Relaxed structures: amorphous SiO2/HfO2 with an oxide layer of 50% Li and 50% Rb

Each slab has the added oxide between SiO2 below and HfO2 above. Learned potentials melted, quenched and relaxed it. DFT then relaxed only its middle, for up to 12 steps.

A slab (Hf24Li4O100Rb4Si24), relaxed in r2SCAN:
156
Lattice="10.5 0 0 0 10.5 0 0 0 29" pbc="T T F"
O 2.17 0.05 5.539
O 9.89 1.242 5.498
O 4.675 0.869 5.564
O 7.197 1.579 5.741
O 4.207 8.718 5.901
O 5.341 3.475 6.019
Si 0.76 0.581 6.191
Si 3.661 10.243 6.169
Si 5.706 1.906 6.284
O 4.379 6.017 6.278
O 2.787 3.875 6.381
Si 8.631 1.666 6.491
Si 4.265 4.461 6.733
Si 4.683 7.5 6.891
O 0.191 9.733 6.898
O 0.354 4.46 7.049
O 1.183 1.843 7.117
O 8.65 3.185 7.08
O 6.298 7.531 7.152
Si 1.56 3.396 7.328
O 8.454 5.859 7.455
O 8.646 0.603 7.734
Si 9.352 4.511 7.684
O 3.704 10.429 7.794
O 5.608 1.663 7.901
Si 7.62 7.162 8.04
O 8.622 8.437 8.037
Si 9.533 9.768 8.041
O 3.813 7.754 8.247
O 4.452 4.374 8.357
Si 4.726 0.668 8.824
O 2.054 3.38 8.873
O 9.582 4.357 9.28
Si 3.244 4.304 9.448
O 10.328 9.91 9.445
O 2.586 5.779 9.484
O 7.089 6.874 9.533
Si 3.315 7.198 9.668
O 5.775 10.27 9.688
O 3.754 1.365 9.916
O 2.131 8.009 10.448
O 10.283 6.569 10.5
O 4.599 7.114 10.601
O 7.721 2.687 10.729
Si 9.968 4.966 10.696
O 3.848 3.955 10.872
Si 6.199 7.072 10.895
Si 0.193 10.236 10.971
O 1.703 0.293 11.242
Si 3.246 0.804 11.349
O 0.842 4.29 11.302
Si 0.875 7.455 11.32
Si 5.929 10.055 11.316
Li 6.586 4.055 11.445
O 6.522 8.566 11.513
O 9.595 0.732 11.582
Si 8.198 1.633 11.757
O 0.142 8.823 11.824
O 4.37 10.223 11.84
O 6.529 5.952 11.926
O 8.955 4.838 11.989
O 7.007 0.518 12.07
O 3.204 1.989 12.446
Si 3.898 3.485 12.437
O 1.25 6.516 12.626
Si 1.285 4.871 12.76
O 5.345 3.675 12.979
O 8.717 2.429 13.178
O 2.735 4.383 13.233
Rb 8.528 7.601 13.34
Si 9.043 4.014 13.41
Li 5.674 5.497 13.48
O 0.16 4.267 13.816
Rb 0.956 1.254 14.171
O 8.168 4.534 14.649
O 5.653 9.741 14.822
O 6.42 6.719 14.913
Rb 7.536 1.247 15.47
O 4.333 1.761 15.452
O 4.784 4.817 15.731
Hf 6.308 8.371 16.033
O 8.238 8.848 15.97
Hf 6.849 5.192 16.122
Li 4.133 6.443 16.144
Hf 4.206 10.396 16.091
O 3.991 8.298 16.173
O 2.173 10.185 16.181
O 0.563 7.719 16.51
Rb 0.313 5.019 16.635
Hf 4.201 3.232 16.666
O 10.115 0.46 17.01
O 6.422 3.337 17.103
Hf 9.748 8.979 17.256
O 2.199 2.885 17.355
O 8.237 5.817 17.398
Hf 2.331 8.197 17.35
O 5.818 9.918 17.425
O 2.973 6.304 17.627
O 5.9 6.734 17.633
Hf 1.41 0.716 17.879
O 3.556 0.463 18.135
O 1.048 9.358 18.558
O 4.424 3.178 18.672
O 8.742 8.339 18.871
O 8.602 2.736 19.015
Hf 6.501 3.178 19.082
Hf 7.582 6.686 19.077
O 3.59 8.396 19.109
Hf 4.298 6.486 19.198
Hf 4.944 10.005 19.211
Hf 2.485 3.378 19.363
O 0.52 4.326 19.46
O 6.095 1.311 19.733
O 1.316 1.645 19.721
O 6.01 5.143 19.705
Si 9.501 3.822 19.774
O 6.141 8.321 19.786
O 3.069 5.123 19.975
O 8.552 5.093 19.982
Li 8.561 9.884 20.023
O 4.708 3.236 21.374
O 9.959 3.23 21.37
O 4.701 6.745 21.378
O 9.953 6.74 21.371
O 4.699 10.243 21.375
O 9.949 10.24 21.369
O 1.986 3.237 21.562
O 7.236 3.238 21.562
O 1.979 6.739 21.57
O 7.228 6.741 21.572
O 1.977 10.241 21.569
O 7.227 10.239 21.571
Hf 0.865 1.489 21.855
Hf 6.115 1.49 21.858
Hf 0.87 4.985 21.853
Hf 6.119 4.987 21.859
Hf 0.864 8.49 21.855
Hf 6.112 8.491 21.863
Hf 3.452 3.237 22.957
Hf 8.703 3.235 22.953
Hf 3.45 6.74 22.96
Hf 8.703 6.738 22.956
Hf 3.448 10.241 22.959
Hf 8.7 10.238 22.956
O 4.743 1.49 23.332
O 9.993 1.484 23.328
O 4.747 4.989 23.328
O 9.998 4.984 23.322
O 4.742 8.495 23.335
O 9.994 8.49 23.326
O 2.301 1.493 23.384
O 7.553 1.491 23.383
O 2.306 4.987 23.383
O 7.559 4.986 23.383
O 2.301 8.49 23.383
O 7.554 8.489 23.386

A slab (Hf24Li4O100Rb4Si24), relaxed in r2SCAN:
156
Lattice="10.5 0 0 0 10.5 0 0 0 29" pbc="T T F"
O 8.114 7.74 5.548
O 2.688 8.373 5.451
O 5.634 8.903 5.491
O 8.917 5.226 5.784
O 0.233 7.231 5.773
O 9.83 2.774 5.996
O 2.514 5.866 6.121
O 7.098 3.295 6.2
Si 9.237 6.753 6.211
Si 4.132 8.754 6.153
O 1.936 1.716 6.272
Si 1.753 7.309 6.299
Si 7.04 8.724 6.295
O 4.945 4.82 6.442
O 4.581 2.198 6.461
Si 8.638 3.799 6.497
O 7.721 10.191 6.514
Si 0.407 1.832 6.823
O 3.812 10.216 6.761
O 10.269 0.332 6.868
Si 5.612 3.394 6.865
Si 3.354 1.25 6.973
Si 3.883 5.871 7.016
O 4.424 7.41 7.041
Si 8.854 0.055 7.627
O 9.16 6.843 7.834
O 6.888 8.104 7.817
O 1.863 7.658 7.918
O 8.757 3.938 8.124
O 0.353 2.418 8.361
O 3.043 1.366 8.541
O 8.46 1.379 8.477
O 5.71 3.415 8.469
O 3.432 5.638 8.571
Si 8.254 7.881 8.689
O 9.001 9.326 8.671
Si 9.342 2.672 8.955
Si 2.546 6.866 9.196
O 5.34 1.07 9.762
Si 5.601 2.703 9.902
Si 3.726 1.359 9.998
O 1.325 6.253 10.053
O 8.082 7.329 10.149
O 3.444 7.79 10.184
O 4.056 2.927 10.486
O 9.32 2.855 10.57
O 6.782 3.105 10.888
O 2.917 0.571 11.131
Li 0.553 3.218 11.425
Si 0.944 6.271 11.64
Si 8.104 2.61 11.696
Si 8.577 7.508 11.68
Si 3.647 7.616 11.799
O 10.165 7.261 11.853
O 7.995 1.068 12.083
O 4.957 6.734 12.115
O 8.203 8.991 12.14
O 0.71 4.839 12.224
O 7.671 6.413 12.42
O 2.288 6.913 12.38
O 3.776 9.03 12.538
Si 3.29 0.061 12.663
O 0.616 2.291 12.923
O 8.286 3.523 13.017
Si 6.215 6.413 13.138
Si 8.399 10.306 13.053
O 4.533 0.911 13.222
Rb 3.25 3.654 13.168
O 9.957 10.398 13.444
O 5.956 4.811 13.47
O 2.011 0.153 13.641
Li 10.295 4.03 13.659
Si 0.592 1.006 13.843
Si 7.186 3.969 14.218
O 7.433 10.224 14.338
O 6.219 7.385 14.382
O 6.508 2.635 14.826
Hf 5.605 0.823 14.913
O 7.842 4.993 15.212
Rb 1.451 7.319 15.162
O 0.309 1.443 15.376
O 10.489 4.59 15.515
O 9.175 7.672 15.724
Hf 7.279 8.437 15.882
O 5.521 9.527 15.931
O 4.12 1.091 16.102
Rb 4.804 5.412 16.061
Hf 0.076 2.956 16.622
Hf 9.138 5.845 16.637
Hf 3.693 9.66 16.914
Li 10.068 9.142 16.98
O 6.888 6.928 17.111
O 1.672 9.831 17.145
O 3.501 7.625 17.258
O 8.061 9.755 17.301
O 8.805 3.832 17.422
O 1.814 3.358 17.461
O 0.556 6.32 17.605
O 10.282 2.104 18.614
O 8.815 6.479 18.625
O 5.021 5.427 18.674
O 3.777 10.174 18.729
Rb 4.901 2.571 18.957
O 10.262 9.329 19.013
Hf 6.7 6.575 19.097
Hf 3.599 6.739 19.091
Hf 1.681 10.01 19.117
Hf 8.437 10.004 19.212
Hf 8.66 3.241 19.343
Hf 1.39 3.235 19.356
Hf 0.112 6.468 19.452
O 5.123 7.826 19.585
O 7.7 1.396 19.744
O 10.275 4.48 19.763
O 2.244 5.079 19.815
O 1.991 8.097 19.83
O 2.055 1.384 19.889
O 7.362 4.704 19.878
O 7.529 8.42 19.892
Li 4.887 9.567 20.106
O 3.628 3.08 21.506
O 8.879 3.072 21.509
O 3.634 6.572 21.506
O 8.883 6.575 21.506
O 3.633 10.07 21.509
O 8.882 10.072 21.508
O 1.103 3.073 21.703
O 6.353 3.074 21.703
O 1.109 6.575 21.698
O 6.358 6.575 21.705
O 1.107 10.074 21.704
O 6.357 10.072 21.7
Hf 2.219 1.324 21.993
Hf 7.471 1.324 21.992
Hf 2.222 4.824 21.99
Hf 7.47 4.824 21.992
Hf 2.226 8.325 21.992
Hf 7.475 8.324 21.993
Hf 4.883 3.074 23.09
Hf 10.133 3.072 23.092
Hf 4.887 6.573 23.092
Hf 10.14 6.573 23.087
Hf 4.89 10.072 23.09
Hf 10.137 10.071 23.092
O 0.783 1.322 23.519
O 3.593 1.329 23.461
O 6.033 1.322 23.515
O 8.842 1.324 23.465
O 0.784 4.824 23.513
O 3.59 4.827 23.467
O 6.032 4.822 23.516
O 8.843 4.827 23.463
O 0.79 8.322 23.515
O 3.598 8.323 23.466
O 6.039 8.325 23.517
O 8.849 8.325 23.466

A slab (Hf24Li4O100Rb4Si24), relaxed in r2SCAN:
156
Lattice="10.5 0 0 0 10.5 0 0 0 29" pbc="T T F"
O 8.064 9.692 5.421
O 6.904 7.275 5.662
O 8.141 2.042 5.862
O 1.685 6.778 5.932
O 9.667 7.594 5.937
O 1.143 9.414 5.926
O 4.306 6.373 6.059
Si 8.178 8.204 6.126
O 1.596 1.596 6.24
O 2.412 4.269 6.3
Si 8.206 0.493 6.416
Si 0.683 7.931 6.46
O 10.346 3.455 6.615
Si 2.838 5.842 6.586
Si 5.647 7.048 6.715
Si 0.858 0.258 6.808
O 9.749 0.4 6.93
Si 1.409 3.101 6.873
Si 8.802 3.103 6.939
O 8.108 4.556 7.114
O 5.395 8.51 7.444
O 6.993 0.261 7.511
O 7.948 8.412 7.747
O 6.148 6.028 7.863
O 0.767 7.976 8.09
O 2.857 6.079 8.18
Si 6.639 9.309 8.179
O 8.52 2.298 8.336
O 1.36 10.481 8.331
Si 7.375 5.182 8.431
O 1.627 2.932 8.46
Si 0.899 9.18 9.181
O 6.852 3.969 9.365
O 8.303 6.047 9.443
Si 2.748 6.94 9.616
Si 7.75 2.68 9.702
O 7.037 9.246 9.748
O 9.97 9.551 9.871
Si 2.149 2.607 10.023
O 2.112 8.447 9.97
O 4.269 7.094 10.137
O 6.87 1.503 10.265
O 3.16 3.804 10.448
O 2.952 1.253 10.486
Si 8.507 9.22 10.533
O 1.901 5.981 10.654
O 8.797 3.133 10.832
Li 0.066 4.856 10.785
O 0.832 2.803 10.982
Si 7.99 6.431 11.016
O 8.761 7.811 11.247
O 5.266 0.01 11.338
O 6.449 6.519 11.405
Si 6.743 0.6 11.625
Si 2.767 4.889 11.589
Si 4.874 6.858 11.642
O 8.15 10.262 11.694
Si 3.928 0.861 11.793
O 8.852 5.399 11.916
O 4.106 5.525 12.198
Si 8.504 3.827 12.282
O 4.536 2.26 12.423
Si 0.851 2.976 12.702
O 6.966 3.788 12.723
O 1.677 4.427 12.681
O 4.626 8.022 12.671
O 3.2 10.281 12.745
O 6.841 1.346 13.038
O 9.783 3.365 13.147
Rb 0.412 9.848 13.229
Si 5.874 2.64 13.355
O 1.468 1.823 13.5
Si 3.943 9.138 13.744
O 2.772 8.426 14.581
O 5.124 9.751 14.562
O 5.533 3.011 14.808
O 0.066 8.618 15.475
Rb 5.379 6.839 15.667
Li 6.307 10.324 15.777
Rb 3.078 1.385 15.895
O 8.216 0.122 16.26
Rb 9.458 4.964 16.349
O 2.543 6.011 16.299
Hf 1.79 7.917 16.397
Li 5.495 3.403 16.506
Hf 9.24 8.934 16.902
O 7.87 7.483 17.258
O 2.413 9.513 17.402
O 5.809 0.315 17.531
O 4.025 3.492 17.546
O 0.165 7.274 17.533
O 1.123 3.539 17.742
Hf 7.629 1.285 17.815
O 6.611 3.075 17.902
Hf 2.637 4.865 17.944
O 10.265 10.132 18.147
O 5.448 6.628 18.296
O 2.429 6.811 18.782
O 9.072 2.374 18.85
O 7.779 10.229 19.041
O 9.117 5.476 19.091
Hf 7.414 6.723 19.134
O 3.87 1.128 19.295
Hf 5.076 3.177 19.278
Hf 2.406 10.21 19.265
Hf 0.272 3.083 19.433
Hf 0.252 6.762 19.431
Hf 5.572 10.226 19.393
Li 7.95 3.803 19.638
O 3.916 8.955 19.634
O 3.86 4.816 19.681
O 9.082 8.025 19.712
Hf 4.234 6.883 19.773
Hf 9.553 9.905 19.936
O 1.011 1.286 20.001
O 6.302 1.558 20.043
O 1.054 4.916 20.019
O 6.499 4.93 20.035
O 6.312 8.289 20.083
O 1.005 8.718 20.079
O 2.658 3.207 21.663
O 7.913 3.204 21.672
O 2.662 6.703 21.663
O 7.913 6.697 21.668
O 2.658 10.2 21.663
O 7.907 10.207 21.67
O 0.134 3.207 21.868
O 5.383 3.203 21.857
O 0.134 6.707 21.86
O 5.386 6.703 21.865
O 0.127 10.203 21.855
O 5.382 10.206 21.865
Hf 1.243 1.453 22.143
Hf 1.249 4.957 22.149
Hf 1.247 8.457 22.145
Hf 6.498 1.455 22.154
Hf 6.5 4.952 22.151
Hf 6.496 8.454 22.151
Hf 3.91 3.203 23.247
Hf 3.907 10.203 23.25
Hf 9.161 3.204 23.258
Hf 3.91 6.702 23.251
Hf 9.163 6.703 23.253
Hf 9.161 10.203 23.252
O 2.611 1.453 23.616
O 7.864 1.457 23.631
O 2.612 4.958 23.626
O 7.864 4.953 23.629
O 2.615 8.455 23.62
O 7.867 8.453 23.622
O 10.306 1.449 23.671
O 5.052 1.458 23.675
O 5.054 4.949 23.67
O 10.308 4.958 23.676
O 5.056 8.453 23.676
O 10.309 8.456 23.673

A slab (Hf24Li4O100Rb4Si24), relaxed in r2SCAN:
156
Lattice="10.5 0 0 0 10.5 0 0 0 29" pbc="T T F"
O 3.106 8.949 5.483
O 0.48 10.253 5.512
O 5.95 8.423 5.634
O 4.925 0.256 5.964
O 8.492 9.428 6.071
O 8.967 1.576 6.213
Si 4.584 9.181 6.161
Si 1.683 9.349 6.206
O 7.892 6.78 6.309
Si 9.61 0.079 6.391
Si 7.364 8.308 6.479
O 0.907 7.991 6.6
O 6.48 2.259 6.727
O 8.209 4.13 6.903
O 10.202 5.732 7.022
Si 8.014 2.541 7.135
Si 5.309 1.259 7.168
Si 8.597 5.654 7.253
O 3.987 2.076 7.536
O 2.145 10.183 7.518
Si 0.682 6.831 7.678
O 4.511 8.769 7.755
O 10.131 0.107 7.948
O 2.105 6.207 8.05
O 7.072 8.589 8.062
O 5.833 0.377 8.431
Si 1.116 0.447 8.511
O 1.533 2.036 8.496
O 8.243 2.182 8.707
Si 3.064 2.583 8.734
Si 5.747 9.278 8.7
O 3.358 4.165 8.802
O 8.265 6.064 8.803
O 0.012 7.313 9.083
Si 2.675 5.5 9.369
Si 9.177 6.875 9.909
O 1.105 10.428 10.056
O 3.533 1.96 10.152
O 3.725 6.393 10.229
O 5.594 8.745 10.172
Si 8.05 1.967 10.323
O 1.426 5.091 10.308
O 8.805 8.3 10.601
O 8.386 0.401 10.745
O 6.495 2.122 10.803
O 2.814 8.75 10.933
O 8.965 3.082 11.119
O 9.248 5.786 11.078
Si 1.798 9.928 11.44
Si 3.314 7.327 11.517
Si 8.414 9.504 11.604
Si 3.221 2.129 11.722
Si 5.563 9.014 11.755
Si 1.635 4.885 11.9
O 5.12 0.034 11.979
Si 9.238 4.46 12.025
O 2.539 3.556 12.071
O 2.368 0.806 12.151
Si 5.915 1.47 12.217
O 7.055 8.933 12.306
O 2.365 6.296 12.386
O 4.64 7.799 12.367
O 1.019 9.07 12.548
O 4.577 2.345 12.577
O 0.277 4.482 12.615
Rb 5.691 5.06 12.563
O 9.247 9.863 12.956
O 7.007 1.503 13.327
O 8.294 4.617 13.274
Li 8.802 1.114 13.746
Si 10.409 8.988 13.785
O 9.939 7.504 14.146
Li 7.583 3.069 14.441
O 4.225 5.466 14.812
O 7.083 6.836 14.919
Rb 2.329 2.681 14.993
O 0.486 9.875 14.992
O 8.871 1.999 15.246
Hf 8.804 5.886 15.236
Rb 1.913 6.962 15.339
Rb 7.034 10.018 15.549
Hf 5.311 6.676 15.754
O 7.954 4.205 15.902
O 10.472 4.379 15.851
O 4.411 8.403 16.139
Si 9.36 3.119 16.312
O 0.222 2.055 16.822
Hf 0.511 0.073 16.922
O 9.152 6.483 17.09
O 9.151 9.943 17.239
O 2.464 0.678 17.329
O 5.37 0.215 17.535
O 2.541 3.356 17.557
O 5.509 5.844 17.556
O 1.742 8.76 17.637
Hf 3.73 9.573 17.692
Li 7.314 4.225 17.752
O 2.085 5.899 17.785
Hf 0.723 4.285 17.933
O 5.869 3.063 18.02
O 9.158 3.576 17.958
Hf 4.216 4.209 18.242
Hf 8.961 6.563 19.047
O 3.919 8.031 19.028
O 7.478 8.099 19.047
Hf 5.575 1.393 19.095
Hf 2.214 1.763 19.117
Hf 1.773 7.324 19.072
Hf 8.969 9.707 19.121
O 0.265 0.304 19.327
Hf 5.684 6.981 19.27
O 10.282 8.116 19.284
O 0.787 3.048 19.471
O 0.265 5.634 19.535
O 3.792 0.225 19.602
O 7.36 0.407 19.635
Li 9.496 2.533 19.608
O 3.933 2.743 19.57
O 7.267 5.544 19.615
O 4.115 5.528 19.703
O 2.094 1.531 21.274
O 5.595 1.53 21.277
O 9.095 1.532 21.277
O 2.096 6.783 21.283
O 5.595 6.779 21.28
O 9.098 6.783 21.28
O 2.098 4.255 21.472
O 5.597 4.252 21.474
O 9.098 4.255 21.477
O 2.098 9.503 21.475
O 5.598 9.502 21.471
O 9.096 9.503 21.474
Hf 0.346 0.118 21.758
Hf 3.849 0.116 21.757
Hf 7.348 0.118 21.76
Hf 0.347 5.37 21.765
Hf 3.848 5.369 21.762
Hf 7.348 5.367 21.762
Hf 2.097 2.78 22.859
Hf 5.596 2.78 22.863
Hf 9.097 2.78 22.863
Hf 2.096 8.033 22.867
Hf 5.597 8.031 22.864
Hf 9.096 8.032 22.864
O 0.347 1.485 23.23
O 3.847 1.484 23.228
O 7.348 1.484 23.234
O 0.346 6.737 23.238
O 3.849 6.735 23.236
O 7.347 6.735 23.233
O 0.35 3.925 23.287
O 3.847 3.926 23.287
O 7.346 3.926 23.289
O 0.346 9.179 23.287
O 3.848 9.177 23.288
O 7.345 9.177 23.288

A slab (Hf24Li4O100Rb4Si24), relaxed in r2SCAN:
156
Lattice="10.5 0 0 0 10.5 0 0 0 29" pbc="T T F"
O 5.563 3.87 5.493
O 8.309 4.967 5.507
O 2.836 3.386 5.727
O 0.028 6.51 5.766
O 0.514 9.245 5.882
O 0.252 3.848 5.99
O 1.137 1.319 6.185
Si 7.028 4.199 6.194
Si 9.777 5.136 6.229
O 6.629 0.207 6.387
O 9.182 0.542 6.406
O 7.637 2.713 6.403
Si 4.324 3.213 6.369
O 4.456 1.588 6.498
Si 1.472 2.885 6.463
O 4.326 9.26 6.546
Si 0.607 7.782 6.596
Si 0.201 0.11 6.717
Si 5.103 0.162 6.939
Si 7.81 1.194 6.903
O 2.194 7.564 6.915
O 6.644 5.121 7.49
Si 3.623 8.075 7.485
O 4.559 6.758 7.699
O 4.365 4.037 7.791
O 9.522 5.233 7.816
O 10.154 7.907 7.92
O 1.792 2.909 8.055
Si 5.218 5.362 8.258
O 0.399 10.289 8.339
O 5.194 0.178 8.547
O 7.838 1.337 8.504
O 3.38 8.829 8.911
O 1.64 5.506 9.119
Si 10.381 8.952 9.152
Si 9.388 4.665 9.301
Si 1.578 3.86 9.37
O 6.04 8.35 9.524
Si 4.783 9.44 9.495
O 8.047 3.814 9.551
O 0.023 3.583 9.657
O 5.351 5.357 9.841
Si 7.934 2.194 9.867
O 0.988 8.044 10
O 9.764 5.955 10.242
Si 0.845 6.443 10.248
O 9.211 9.319 10.172
O 9.22 1.656 10.67
O 2.352 3.621 10.795
O 6.64 2.099 10.851
Si 6.049 8.363 11.164
O 4.752 9.474 11.151
Si 5.45 5.413 11.45
O 1.576 6.014 11.634
Si 8.928 9.094 11.812
O 5.729 6.961 11.857
O 7.28 9.014 11.902
O 6.624 4.482 12.039
Si 2.475 4.704 12.063
O 4.044 5.051 12.114
Si 9.45 1.579 12.285
Si 6.702 2.837 12.343
O 9.76 7.923 12.396
Rb 1.8 9.204 12.409
O 9.157 10.498 12.624
O 0.33 1.947 12.92
O 8.231 2.537 12.891
Rb 9.472 5.277 13.105
O 5.594 2.404 13.347
O 2.05 4.268 13.565
Li 1.822 2.374 13.789
Rb 5.203 10.327 13.873
O 2.027 7.025 14.367
Li 4.407 3.176 14.472
O 3.21 1.812 14.971
O 4.259 5.123 15.16
O 2.297 9.586 15.173
O 7.822 6.005 15.284
Rb 9.642 0.257 15.418
Hf 2.291 5.321 15.447
O 5.773 8.008 15.444
Si 1.63 8.129 15.497
O 0.007 8.119 15.614
Hf 5.907 6.015 15.805
O 0.028 5.021 16.081
Hf 2.841 0.669 16.428
Hf 9.343 6.643 16.427
O 2.219 7.278 16.802
O 8.1 8.36 17.034
O 1.154 1.702 17.075
O 2.187 4.384 17.226
O 6.137 4.453 17.198
Hf 6.107 8.653 17.241
O 4.882 10.287 17.168
O 1.724 9.756 17.65
Hf 0.428 3.598 17.668
O 5.52 6.854 17.696
O 8.566 3.174 17.872
O 8.351 5.747 18
O 8.871 0.195 18.11
Si 7.485 4.393 18.103
O 10.319 7.377 18.386
O 3.288 1.465 18.509
Hf 1.865 8.038 18.71
Hf 8.878 8.879 18.814
Hf 4.897 0.517 19.095
Hf 1.452 0.674 19.083
O 6.539 1.591 19.144
Hf 4.848 5.455 19.143
O 3.253 6.701 19.196
Hf 8.509 1.671 19.3
Li 2.059 5.107 19.331
O 0.024 1.997 19.361
O 0.223 4.499 19.392
Li 9.554 5.894 19.438
O 6.878 9.155 19.355
O 3.624 4.095 19.605
O 6.812 4.39 19.585
O 0.202 9.502 19.636
O 3.372 9.517 19.588
O 1.711 0.294 21.178
O 5.216 0.291 21.177
O 8.715 0.295 21.178
O 1.72 5.544 21.191
O 5.219 5.543 21.191
O 8.722 5.548 21.197
O 1.715 3.017 21.382
O 5.218 3.016 21.38
O 8.718 3.021 21.386
O 1.72 8.264 21.375
O 5.218 8.262 21.375
O 8.719 8.267 21.383
Hf 3.468 4.132 21.671
Hf 6.968 4.135 21.676
Hf 10.468 4.135 21.679
Hf 3.469 9.38 21.657
Hf 6.967 9.38 21.661
Hf 10.47 9.382 21.659
Hf 1.715 1.542 22.766
Hf 5.216 1.542 22.764
Hf 8.715 1.542 22.767
Hf 1.721 6.798 22.773
Hf 5.219 6.796 22.774
Hf 8.721 6.799 22.779
O 3.466 0.249 23.129
O 6.965 0.248 23.134
O 10.463 0.247 23.134
O 3.471 5.501 23.146
O 3.466 2.69 23.195
O 6.965 2.689 23.199
O 10.466 2.689 23.2
O 6.969 5.501 23.151
O 10.476 5.502 23.154
O 3.469 7.946 23.194
O 6.967 7.944 23.195
O 10.473 7.945 23.193

A slab (Hf24Li4O100Rb4Si24), relaxed in r2SCAN:
156
Lattice="10.5 0 0 0 10.5 0 0 0 29" pbc="T T F"
O 8.124 0.929 5.498
O 7.974 6.078 5.642
O 9.106 3.44 5.698
O 7.489 8.835 5.715
O 5.513 0.102 5.811
O 0.269 1.223 5.77
Si 9.298 1.867 6.136
Si 7.098 10.354 6.16
O 2.879 0.58 6.31
O 4.642 2.486 6.403
Si 8.251 4.642 6.42
O 5.643 7.14 6.435
Si 7.268 7.373 6.395
O 6.774 4.021 6.62
O 1.047 9.253 6.574
Si 1.318 0.357 6.69
Si 4.408 0.924 6.694
O 4.247 4.987 6.657
O 2.831 7.26 6.754
Si 5.257 3.793 7.089
Si 4.265 6.544 7.077
Si 1.547 7.996 7.481
O 7.22 0.104 7.771
O 9.171 1.807 7.756
O 9.016 5.047 7.809
O 0.276 7.023 7.763
O 8.074 7.434 7.829
O 1.049 0.831 8.227
O 4.71 0.629 8.284
Si 9.333 6.546 8.383
O 5.75 8.758 8.588
O 5.366 3.629 8.702
O 4.401 6.579 8.699
Si 6.03 10.327 8.825
Si 10.263 1.562 8.908
O 2.059 8.61 8.888
O 2.837 3.448 9.261
O 0.207 3.025 9.443
Si 5.113 7.68 9.6
Li 3.44 0.988 9.846
Si 4.36 3.498 9.966
O 9.434 6.548 9.988
O 9.65 0.667 10.09
Si 1.543 3.424 10.269
O 6.353 0.059 10.383
O 6.297 7.047 10.463
Si 2.45 8.599 10.458
O 4.066 8.419 10.583
O 4.537 2.158 10.77
O 4.558 4.812 10.915
O 1.395 4.869 10.938
O 2.227 10.165 10.908
O 9.51 8.827 11.234
O 1.715 2.201 11.333
O 1.703 7.465 11.265
Si 9.42 7.236 11.451
Si 9.529 10.412 11.514
Si 6.564 7.259 12.038
Si 6.561 10.399 12.024
Si 1.792 0.752 12.093
O 8.148 0.33 12.244
Si 1.546 5.928 12.183
O 8.081 6.795 12.24
O 6.398 8.811 12.431
O 0.249 0.335 12.486
Si 4.449 5.162 12.512
O 10.464 6.618 12.518
Li 4.428 2.058 12.627
Rb 7.445 3.462 12.706
O 3.164 6.158 12.666
O 5.667 6.242 12.905
O 5.706 0.727 13.047
O 2.82 0.804 13.267
O 4.586 3.877 13.409
O 1.235 4.995 13.541
Li 2.893 7.596 13.946
Li 4.221 10.29 13.944
Hf 10.443 6.036 14.692
O 9.041 4.485 14.779
Rb 2.387 2.966 14.856
O 3.678 8.867 15.058
O 1.47 7.302 15.208
O 9.055 7.448 15.179
Rb 8.144 0.196 15.645
Rb 5.557 6.627 15.819
O 10.254 2.299 16.239
Hf 2.37 8.643 16.419
Hf 8.933 3.946 16.626
O 10.322 5.672 16.812
Hf 9.041 7.293 17.101
O 7.298 2.813 17.235
O 7.67 5.51 17.285
O 7.353 8.357 17.349
O 2.428 10.392 17.408
O 0.049 8.659 17.498
Si 0.567 2.344 17.64
O 2.17 2.616 17.571
O 3.629 8.116 17.912
O 3.793 5.141 18.121
O 10.341 3.677 18.258
O 7.093 0.354 18.547
O 0.109 1.122 18.592
O 4.51 1.54 18.913
Hf 3.465 3.359 18.91
Hf 6.774 2.236 19
Hf 3.556 10.229 19.025
Hf 6.978 9.009 19.119
Hf 0.119 9.788 19.127
Hf 0.309 5.355 19.308
Hf 7.232 5.374 19.259
O 9.032 6.359 19.292
Hf 3.752 6.699 19.296
O 5.847 6.8 19.346
O 1.731 6.635 19.373
O 8.227 3.597 19.719
O 5.503 3.812 19.681
O 8.862 9.075 19.801
O 5.089 9.191 19.805
O 1.905 9.349 19.838
O 1.828 3.893 19.871
O 0.043 5.168 21.422
O 3.54 5.177 21.419
O 7.039 5.178 21.422
O 0.039 10.418 21.418
O 3.539 10.425 21.414
O 7.039 10.425 21.416
O 0.041 2.642 21.612
O 3.54 2.65 21.615
O 7.043 2.652 21.61
O 0.04 7.892 21.603
O 3.541 7.899 21.617
O 7.039 7.899 21.615
Hf 1.79 3.764 21.904
Hf 5.291 3.768 21.9
Hf 8.793 3.766 21.903
Hf 1.789 9.012 21.896
Hf 5.289 9.016 21.902
Hf 8.79 9.015 21.897
Hf 0.039 1.175 23.003
Hf 3.539 1.177 23
Hf 7.04 1.181 22.999
Hf 0.04 6.43 23.001
Hf 3.539 6.427 23.006
Hf 7.039 6.431 23.006
O 1.788 2.324 23.432
O 5.292 2.328 23.424
O 8.79 2.327 23.429
O 1.792 5.135 23.376
O 5.288 5.137 23.374
O 8.79 5.137 23.375
O 1.785 7.577 23.427
O 5.29 7.579 23.434
O 8.793 7.579 23.426
O 1.788 10.383 23.368
O 5.287 10.387 23.371
O 8.789 10.385 23.37
